Tetragonal ScAgGe2 from first principles

This crystal was built from HfAgGe2 (P4/nmm; itself a constructed crystal) by replacing Hf by Sc.

How was it computed?
We optimised the atoms and lattice with plane-wave r2SCAN, keeping the symmetry. For comparison we relaxed it with the hybrid HSE06, PBEsol and the machine-learned potential PET-MAD-S 1.6.

Computing times, on virtual CPUs of a shared AMD EPYC server
Method | k-points | One run
r2SCAN | 10×10×4 | 60 s on 1 CPU
PBEsol | 10×10×4 | 35 s on 1 CPU
HSE06 | 8×8×3 | 55 s on 4 CPUs
HSE03 | 8×8×3 | 56 s on 4 CPUs
PET-MAD-S 1.6 | n/a | under 1 s on 1 CPU
One run is the wall time to compute the 8-atom cell from scratch, at fixed geometry with those k-points, plus any analysis of its bands, orbitals and charges, which differs between methods.

HSE06 tends to make a metal's bands too wide and its moments too large, so a GGA is often nearer to measurement. The density of states is a broadened average over interpolated bands, and can be 20% or more from the value at the Fermi level itself.

Where are the atoms?
The crystal is tetragonal (P4/nmm). Its primitive cell in POSCAR format:
ScAgGe2
1.0
3.9556 0 0
0 3.9556 0
0 0 9.256
Ge Ag Sc
4 2 2
Direct
0 0 0.5
0.5 0.5 0.5
0.5 0 0.7937
0 0.5 0.2063
0 0 0
0.5 0.5 0
0.5 0 0.266
0 0.5 0.734

What does the calculation predict?
Property | r2SCAN | HSE06 | PBEsol | PET-MAD-S 1.6
Formation energy (eV/atom) | −0.342 | −0.344 | −0.430 | −0.349
Volume per atom (Å³) | 18.10 | 18.15 | 17.56 | 18.07
Bulk modulus (GPa) | 91 | 90 | 95 | 89
Density of states at E_F (states/eV per atom) | 0.44 | 0.40 | 0.45 | n/a
Shear modulus (GPa) | 45 | 48 | 49 | 44
Debye temperature from elasticity (K) | 325 | 336 | 337 | 320
Highest phonon at Γ (cm⁻¹) | n/a | 234 | 236 | 235

It has no band gap in r2SCAN, and the states at the Fermi level are mainly Ge p and Sc d. It has none in HSE06 or HSE03 either.

What is known of its stability?
At 0 K, PBEsol finds no imaginary vibration at the zone centre.